Relaxed structures from a DFT study of gaseous FeCp(SiH3)(CO)2; name: dicarbonyl(cyclopentadienyl)(silyl)iron

They can include metastable forms and fragments. An ion may have rearranged or come apart. Learned potentials proposed many of the starting structures.

The neutral form of FeCp(SiH3)(CO)2 (7 C, 1 Fe, 8 H, 2 O and 1 Si atoms, singlet), relaxed in ωB97X-D3(BJ):
19
pbc="F F F"
Fe -0.106 0.452 -0.127
C 1.678 -0.422 0.481
C 1.502 0.828 1.163
C 0.299 0.757 1.906
C -0.281 -0.537 1.691
C 0.582 -1.267 0.823
H 2.503 -0.684 -0.18
H 2.166 1.689 1.098
H -0.126 1.554 2.515
H -1.214 -0.902 2.117
H 0.435 -2.292 0.486
Si -0.946 -1.013 -1.634
H -1.684 -0.39 -2.772
H 0.129 -1.849 -2.251
H -1.901 -1.973 -1.003
C 0.497 1.329 -1.528
O 0.921 1.883 -2.438
C -1.702 1.19 -0.173
O -2.752 1.65 -0.175

The cation of FeCp(SiH3)(CO)2 (7 C, 1 Fe, 8 H, 2 O and 1 Si atoms, charge +1, doublet), relaxed in ωB97X-D3(BJ):
19
pbc="F F F"
Fe 0.005 0.636 -0.074
C 1.274 0.58 1.593
C -0.079 0.654 2.021
C -0.765 -0.494 1.515
C 0.171 -1.293 0.791
C 1.427 -0.614 0.822
H 2.057 1.312 1.792
H -0.53 1.455 2.608
H -1.819 -0.729 1.668
H -0.02 -2.276 0.36
H 2.348 -0.958 0.349
Si -0.606 -0.844 -1.848
H -0.919 0.003 -3.022
H 0.543 -1.727 -2.147
H -1.803 -1.611 -1.439
C 1.131 1.231 -1.406
O 1.855 1.573 -2.202
C -1.627 1.344 -0.559
O -2.644 1.757 -0.822

The anion of FeCp(SiH3)(CO)2 (7 C, 1 Fe, 8 H, 2 O and 1 Si atoms, charge -1, doublet), relaxed in ωB97X-D3(BJ):
19
pbc="F F F"
Fe -0.187 0.474 -0.196
C 1.74 -0.51 0.599
C 1.648 0.739 1.241
C 0.396 0.789 1.93
C -0.228 -0.488 1.81
C 0.56 -1.264 0.923
H 2.536 -0.837 -0.07
H 2.347 1.57 1.132
H 0.027 1.627 2.522
H -1.192 -0.777 2.23
H 0.352 -2.286 0.607
Si -0.968 -0.972 -1.718
H -1.69 -0.436 -2.93
H 0.1 -1.844 -2.343
H -1.938 -2.013 -1.201
C 0.492 1.458 -1.559
O 0.701 2.063 -2.531
C -1.814 1.12 -0.223
O -2.882 1.588 -0.222

The neutral form of Fe(SiH3)(CO)2 (2 C, 1 Fe, 3 H, 2 O and 1 Si atoms, doublet), relaxed in ωB97X-D3(BJ):
9
pbc="F F F"
Fe -0.231 0.297 -0.086
Si 1.075 -1.382 0.397
H 1.317 -2.589 -0.444
H 1.358 -0.082 -0.62
H 2.214 -1.372 1.361
C -1.82 0.26 0.73
O -2.825 0.207 1.267
C -0.469 1.846 -1.013
O -0.619 2.814 -1.592

The cation of Fe(SiH3)(CO)2 (2 C, 1 Fe, 3 H, 2 O and 1 Si atoms, charge +1, triplet), relaxed in ωB97X-D3(BJ):
9
pbc="F F F"
Fe -0.65 -0.317 1.06
Si 0.537 0.283 -0.966
H 1.501 -0.827 -1.119
H 1.168 1.551 -0.536
H -0.365 0.44 -2.121
C 1.065 -0.433 1.925
O 2.087 -0.489 2.38
C -2.219 -0.156 0.017
O -3.124 -0.052 -0.639

The anion of Fe(SiH3)(CO)2 (2 C, 1 Fe, 3 H, 2 O and 1 Si atoms, charge -1, triplet), relaxed in ωB97X-D3(BJ):
9
pbc="F F F"
Fe -0.413 0.434 0.101
Si 1.296 -1.34 -0.122
H 1.242 -2.532 0.81
H 1.325 -2.049 -1.461
H 2.757 -0.964 0.013
C -2.133 0.439 0.644
O -3.246 0.517 0.974
C -0.387 2.182 -0.345
O -0.44 3.313 -0.612
